Relaxed crystal structures

Ba2MnGe2O7 (P-421m), relaxed in HSE06:
{"group": "P-42_1m", "cell": {"a": 8.518, "c": 5.543}, "sites": [["Ba", "4e", 0.1663, 0.6663, 0.4917], ["Mn", "2a", 0, 0, 0], ["Ge", "4e", 0.3612, 0.8612, 0.0453], ["O", "2c", 0, 0.5, 0.8363], ["O", "4e", 0.3618, 0.8618, 0.7346], ["O", "8f", 0.0792, 0.1888, 0.8078]]}

Ca2CoSi2O7 (P-421m), relaxed in HSE06:
{"group": "P-42_1m", "cell": {"a": 7.846, "c": 5.021}, "sites": [["Ca", "4e", 0.1705, 0.6705, 0.5], ["Co", "2a", 0, 0, 0], ["Si", "4e", 0.3595, 0.8595, 0.0691], ["O", "2c", 0, 0.5, 0.8157], ["O", "4e", 0.3569, 0.8569, 0.7516], ["O", "8f", 0.082, 0.1865, 0.7782]]}

Ba2MnSi2O7 (P-421m), relaxed in HSE06:
{"group": "P-42_1m", "cell": {"a": 8.344, "c": 5.395}, "sites": [["Ba", "4e", 0.1662, 0.6662, 0.4905], ["Mn", "2a", 0, 0, 0], ["Si", "4e", 0.3652, 0.8652, 0.0476], ["O", "2c", 0, 0.5, 0.8582], ["O", "4e", 0.3605, 0.8605, 0.7508], ["O", "8f", 0.0772, 0.2003, 0.8161]]}

Ca2MnGe2O7 (P-421m), relaxed in HSE06:
{"group": "P-42_1m", "cell": {"a": 8.104, "c": 5.2}, "sites": [["Ca", "4e", 0.1726, 0.6726, 0.5011], ["Mn", "2a", 0, 0, 0], ["Ge", "4e", 0.3569, 0.8569, 0.069], ["O", "2c", 0, 0.5, 0.792], ["O", "4e", 0.3565, 0.8565, 0.7393], ["O", "8f", 0.0845, 0.1788, 0.7655]]}

Ba2CoSi2O7 (P-421m), relaxed in HSE06:
{"group": "P-42_1m", "cell": {"a": 8.235, "c": 5.418}, "sites": [["Ba", "4e", 0.166, 0.666, 0.4904], ["Co", "2a", 0, 0, 0], ["Si", "4e", 0.3638, 0.8638, 0.0424], ["O", "2c", 0, 0.5, 0.8612], ["O", "4e", 0.3605, 0.8605, 0.7468], ["O", "8f", 0.0783, 0.196, 0.8228]]}

Ba2CoGe2O7 (P-421m), relaxed in HSE06:
{"group": "P-42_1m", "cell": {"a": 8.4, "c": 5.571}, "sites": [["Ba", "4e", 0.166, 0.666, 0.4914], ["Co", "2a", 0, 0, 0], ["Ge", "4e", 0.3595, 0.8595, 0.0401], ["O", "2c", 0, 0.5, 0.8401], ["O", "4e", 0.3617, 0.8617, 0.731], ["O", "8f", 0.0802, 0.1842, 0.8139]]}

Ca2CoGe2O7 (P-421m), relaxed in HSE06:
{"group": "P-42_1m", "cell": {"a": 8, "c": 5.181}, "sites": [["Ca", "4e", 0.168, 0.668, 0.4925], ["Co", "2a", 0, 0, 0], ["Ge", "4e", 0.3556, 0.8556, 0.0596], ["O", "2c", 0, 0.5, 0.7977], ["O", "4e", 0.3593, 0.8593, 0.7285], ["O", "8f", 0.0866, 0.1743, 0.7751]]}

Ca2MnSi2O7 (P-421m), relaxed in HSE06:
{"group": "P-42_1m", "cell": {"a": 7.94, "c": 5.057}, "sites": [["Ca", "4e", 0.1755, 0.6755, 0.5109], ["Mn", "2a", 0, 0, 0], ["Si", "4e", 0.3603, 0.8603, 0.0797], ["O", "2c", 0, 0.5, 0.8121], ["O", "4e", 0.3531, 0.8531, 0.7651], ["O", "8f", 0.0799, 0.1906, 0.7672]]}

Ca2MgSi2O7 (P-421m), relaxed in HSE06:
{"group": "P-42_1m", "cell": {"a": 7.835, "c": 5.005}, "sites": [["Ca", "4e", 0.1696, 0.6696, 0.4968], ["Mg", "2a", 0, 0, 0], ["Si", "4e", 0.3593, 0.8593, 0.0688], ["O", "2c", 0, 0.5, 0.8149], ["O", "4e", 0.3576, 0.8576, 0.7496], ["O", "8f", 0.0821, 0.1851, 0.7827]]}
